Relaxed point defects in Fe2CoSn (F-43m)

Each is one defect in a periodic cell, named by the atoms that it adds and removes. Nearby atoms may have rearranged, and its site needn't be the most stable one. Unless it was free, the lattice is the bulk crystal's, which may come from another functional.

Au in place of one Fe atom (AuCo16Fe31Sn16, net moment 100.5 μB), relaxed in r2SCAN:
64
Lattice="-5.9715 5.9715 -5.9715 5.9715 5.9715 -5.9715 5.9715 -5.9715 -5.9715" pbc="T T T"
Fe 4.416 4.415 -16.354
Co 3.021 3.019 -14.959
Fe 5.961 2.982 -14.922
Fe 2.984 5.959 -14.922
Sn 1.56 1.558 -13.497
Fe 4.481 1.489 -13.429
Sn 7.452 1.489 -13.429
Fe 1.491 4.479 -13.429
Sn 4.488 4.487 -13.42
Sn 1.491 7.451 -13.429
Au 0.005 0.003 -11.941
Co 2.972 0.003 -11.941
Fe 5.974 0.002 -11.942
Co 8.979 0.002 -11.942
Co 0.005 2.97 -11.941
Fe 2.996 2.994 -11.927
Co 5.975 2.988 -11.941
Fe 0.004 5.973 -11.942
Co 2.99 5.973 -11.942
Co 0.004 8.977 -11.942
Fe 4.481 -1.485 -10.455
Sn 7.452 -1.485 -10.455
Sn 4.497 1.49 -10.454
Fe 7.47 1.489 -10.455
Fe -1.483 4.479 -10.455
Sn 1.491 4.496 -10.454
Sn -1.483 7.451 -10.455
Fe 1.491 7.468 -10.455
Sn 1.56 -1.553 -10.386
Sn -1.551 1.558 -10.386
Fe 1.563 1.562 -10.382
Fe 4.489 4.487 -10.447
Fe 5.961 -2.978 -8.962
Co 0.005 0.003 -8.974
Co 5.975 0.002 -8.956
Co 2.959 2.958 -8.986
Fe 5.99 2.982 -8.962
Fe -2.976 5.959 -8.962
Co 0.004 5.973 -8.956
Fe 2.984 5.988 -8.962
Co 3.02 -3.015 -8.925
Fe 2.996 0.016 -8.949
Co -3.013 3.018 -8.925
Fe 0.018 2.994 -8.95
Fe 4.416 -4.411 -7.529
Fe 1.491 -1.485 -7.465
Sn 4.488 -1.476 -7.457
Fe -1.483 1.489 -7.465
Fe 4.489 1.497 -7.457
Fe -4.409 4.415 -7.529
Sn 4.421 4.419 -7.525
Sn -1.474 4.486 -7.457
Fe 1.499 4.487 -7.457
Sn 1.491 1.49 -7.448
Fe 2.984 -2.978 -5.985
Fe 0.004 0.002 -5.971
Co 2.99 0.002 -5.97
Fe -2.976 2.982 -5.984
Co 0.004 2.988 -5.971
Fe 2.984 2.982 -5.955
Sn 1.491 -1.485 -4.493
Sn -1.483 1.489 -4.493
Fe 1.491 1.489 -4.476
Co 0.004 0.002 -2.967

Au in place of one Co atom (AuCo15Fe32Sn16, net moment 101.3 μB), relaxed in r2SCAN:
64
Lattice="-5.9715 5.9715 -5.9715 5.9715 5.9715 -5.9715 5.9715 -5.9715 -5.9715" pbc="T T T"
Fe 4.481 4.479 -16.416
Co 2.989 2.988 -14.927
Fe 5.975 2.988 -14.927
Fe 2.99 5.974 -14.928
Co 5.959 5.958 -14.93
Sn 1.509 1.508 -13.436
Fe 1.498 4.479 -13.439
Sn 4.47 4.468 -13.436
Co 5.992 2.99 -11.958
Co 2.992 5.99 -11.958
Fe 0.036 0.034 -11.91
Co 8.959 0.018 -11.926
Fe 2.99 2.988 -11.918
Fe 5.944 5.942 -11.91
Co 0.02 8.957 -11.926
Fe 1.438 1.436 -10.508
Sn 4.552 1.425 -10.518
Fe 4.542 4.54 -10.507
Sn 1.427 4.551 -10.518
Sn 1.509 -1.492 -10.436
Sn -1.491 1.508 -10.436
Fe 7.473 1.497 -10.447
Fe -1.494 4.479 -10.447
Sn 7.47 4.468 -10.436
Fe 1.498 7.471 -10.447
Sn 4.47 7.468 -10.436
Co 2.989 -2.983 -8.956
Fe 5.975 -2.984 -8.956
Fe 2.99 0.026 -8.956
Co 5.992 -0.014 -8.954
Co -2.981 2.988 -8.956
Fe 0.027 2.988 -8.956
Au 2.989 2.988 -8.956
Fe 5.952 2.988 -8.956
Fe -2.982 5.974 -8.956
Co -0.012 5.99 -8.954
Fe 2.99 5.951 -8.956
Fe 4.481 -4.472 -7.465
Fe 1.498 -1.496 -7.464
Sn 4.47 -1.492 -7.476
Fe -1.494 1.496 -7.464
Sn 7.47 1.508 -7.476
Fe -4.47 4.479 -7.465
Sn -1.491 4.468 -7.476
Fe -1.49 7.468 -7.468
Sn 1.509 7.468 -7.476
Sn 1.427 1.425 -7.393
Fe 4.542 1.436 -7.404
Fe 1.438 4.54 -7.404
Sn 4.552 4.551 -7.393
Fe 2.99 -2.984 -5.97
Co 5.959 -2.986 -5.986
Co 2.992 -0.014 -5.954
Fe 5.944 0.034 -6.002
Fe -2.982 2.988 -5.97
Co -0.012 2.99 -5.954
Fe 2.99 2.988 -5.993
Fe 0.035 5.942 -6.002
Co -2.984 5.958 -5.986
Fe 1.498 1.497 -4.472
Sn 4.47 1.508 -4.476
Fe -1.49 4.476 -4.476
Sn 1.509 4.468 -4.476
Co 0.02 0.018 -2.986

Au in place of one Sn atom (AuCo16Fe32Sn15, net moment 104.4 μB), relaxed in r2SCAN:
64
Lattice="-5.9715 5.9715 -5.9715 5.9715 5.9715 -5.9715 5.9715 -5.9715 -5.9715" pbc="T T T"
Co 2.985 2.985 -14.925
Sn 1.493 1.493 -13.425
Sn 4.479 4.479 -13.436
Co 2.99 0.001 -11.942
Co 8.941 0.016 -11.927
Co 0.001 2.99 -11.942
Fe 2.987 2.987 -11.935
Co 5.973 2.985 -11.947
Fe 8.959 2.978 -11.944
Co 2.985 5.973 -11.947
Fe 5.97 5.97 -11.935
Co 0.016 8.941 -11.927
Fe 2.978 8.959 -11.944
Sn 1.493 -1.482 -10.45
Sn -1.482 1.493 -10.45
Sn 4.489 1.493 -10.45
Fe 7.469 1.488 -10.455
Sn 1.493 4.489 -10.45
Sn 7.465 4.468 -10.45
Fe 1.488 7.469 -10.455
Sn 4.468 7.465 -10.45
Fe 1.498 1.498 -10.445
Fe 4.479 4.479 -10.437
Co 2.985 -2.982 -8.958
Co 0.001 0.001 -8.953
Fe 2.987 0.008 -8.956
Co 5.973 -0.004 -8.958
Fe 8.959 -0.001 -8.965
Co -2.982 2.985 -8.958
Fe 0.008 2.987 -8.956
Co 2.97 2.97 -8.973
Co -0.004 5.973 -8.958
Fe -0.001 8.959 -8.965
Fe 5.935 3.022 -8.921
Fe 3.022 5.935 -8.921
Fe 1.493 -1.493 -7.464
Sn 4.479 -1.493 -7.464
Fe 7.464 -1.493 -7.464
Fe -1.493 1.493 -7.464
Sn 1.493 1.493 -7.454
Fe 4.479 1.506 -7.464
Sn 7.465 1.493 -7.475
Sn -1.493 4.479 -7.464
Fe 1.506 4.479 -7.464
Au 4.479 4.479 -7.464
Fe 7.451 4.479 -7.464
Fe -1.493 7.464 -7.464
Sn 1.493 7.465 -7.475
Fe 4.479 7.451 -7.464
Co 2.985 -0.004 -5.97
Fe 5.97 0.008 -5.973
Co -0.004 2.985 -5.97
Fe 3.022 3.022 -6.008
Fe 5.935 5.935 -6.008
Fe 0.008 5.97 -5.973
Fe 4.479 -1.493 -4.479
Fe 1.488 1.488 -4.474
Sn 4.468 1.493 -4.478
Fe -1.493 4.479 -4.479
Sn 1.493 4.468 -4.478
Fe 4.479 4.479 -4.492
Co 0.016 0.016 -3.002
Fe 2.978 -0.001 -2.984
Fe -0.001 2.978 -2.984
